Relaxed point defects in HfSc4SiAs4O20 (I41/a)

Each is one defect in a periodic cell, named by the atoms that it adds and removes. Nearby atoms may have rearranged, and its site needn't be the most stable one. Unless it was free, the lattice is the bulk crystal's, which may come from another functional.

One O vacancy (As16Hf4O79Sc16Si4), relaxed in r2SCAN:
119
Lattice="7.4943 -7.4943 3.0393 0 14.9885 0 0 14.9885 12.1574" pbc="T T T"
O 0.516 8.564 0.392
O 0.517 1.093 1.092
O 2.388 4.87 1.087
Sc 1.387 2.983 1.501
As 3.034 -1.537 1.563
O 3.35 2.062 1.913
O 2.599 9.894 1.924
O 0.35 11.04 1.914
O 4.844 5.079 2.609
O 1.07 6.957 2.595
O 1.854 14.051 2.633
O 4.116 -2.066 2.758
Sc 6.103 -2.982 2.972
As 4.466 1.514 3.033
Sc 2.91 6.026 2.998
As 1.477 10.478 3.025
O 6.896 -1.086 3.439
O 2.01 4.118 3.411
O 3.939 7.886 3.426
O 5.022 10.178 3.438
O 0.904 16.86 3.42
O 3.924 0.363 4.134
O 5.062 2.626 4.136
O 6.937 6.422 4.13
O 0.907 9.352 4.149
O 2.026 11.606 4.141
Si 7.469 -0.012 4.539
Sc 5.995 4.564 4.517
As 4.481 9.025 4.53
As 1.482 17.991 4.543
Sc 2.791 13.567 4.579
O 6.998 -3.504 4.915
O 4.094 5.452 4.936
O 1.86 6.573 4.938
O 1.029 14.465 4.958
O 6.383 0.522 5.645
O 5.612 8.444 5.645
O 2.62 17.4 5.627
O 3.376 9.579 5.661
O 0.381 18.534 5.679
Sc 4.55 1.484 6.037
Hf 7.456 7.513 6.04
As 5.739 12.114 5.967
As 2.989 6.01 6.07
Sc 1.444 10.41 6.09
O 2.414 12.363 6.445
O 3.543 14.59 6.44
O 5.429 3.394 6.464
O 6.544 5.639 6.461
O 0.523 8.58 6.489
O 3.541 7.148 7.168
O 5.487 10.885 7.183
O 6.584 13.101 7.177
O 0.518 16.076 7.168
O 2.413 19.867 7.164
Sc 1.475 17.93 7.545
Hf 7.459 -0.052 7.578
As 5.972 4.51 7.59
Sc 4.566 9.051 7.6
As 2.976 13.478 7.572
O 6.379 8.052 7.99
O 2.613 9.938 8.002
O 0.36 11.07 8.001
O 5.611 15.911 7.984
O 3.373 17.015 7.973
O 7.107 3.958 8.696
O 4.849 5.089 8.688
O 4.086 12.939 8.697
O 1.84 14.047 8.689
O 1.064 21.945 8.694
Sc 6.022 12.045 9.041
Si 7.44 7.516 9.109
As 1.49 10.506 9.106
As 4.486 16.483 9.112
Sc 2.921 21.025 9.069
O 3.918 7.88 9.519
O 5.064 10.136 9.527
O 6.94 13.904 9.522
O 0.95 16.839 9.496
O 2.067 19.087 9.488
O 6.916 6.425 10.208
O 2.033 11.609 10.248
O 3.923 15.357 10.227
O 5.062 17.616 10.202
O 0.922 24.355 10.224
Sc 5.991 4.565 10.598
As 4.483 9.008 10.618
Si 7.477 14.988 10.624
As 1.542 17.964 10.611
Sc 2.934 13.503 10.673
O 7.126 11.432 11.027
O 4.852 12.574 11.021
O 1.08 14.444 11.048
O 4.085 20.438 11.019
O 1.833 21.543 11.025
O 5.617 8.44 11.745
O 6.397 15.533 11.735
O 2.634 17.394 11.736
O 0.392 18.527 11.7
O 3.375 9.549 11.756
Hf 7.478 7.5 12.141
As 5.982 11.996 12.103
Sc 4.545 16.467 12.135
As 2.971 20.981 12.146
Sc 1.46 25.411 12.182
O 5.43 18.382 12.536
O 6.539 20.629 12.547
O 2.454 12.334 12.614
O 3.59 14.582 12.609
O 6.549 13.124 13.244
O 3.539 22.111 13.249
O 5.441 10.891 13.251
Hf 7.47 15 13.655
As 5.971 19.493 13.669
Sc 4.538 23.968 13.679
O 6.408 8.052 14.074
O 5.61 15.944 14.068
O 7.106 18.94 14.774
Si 7.485 7.501 15.18
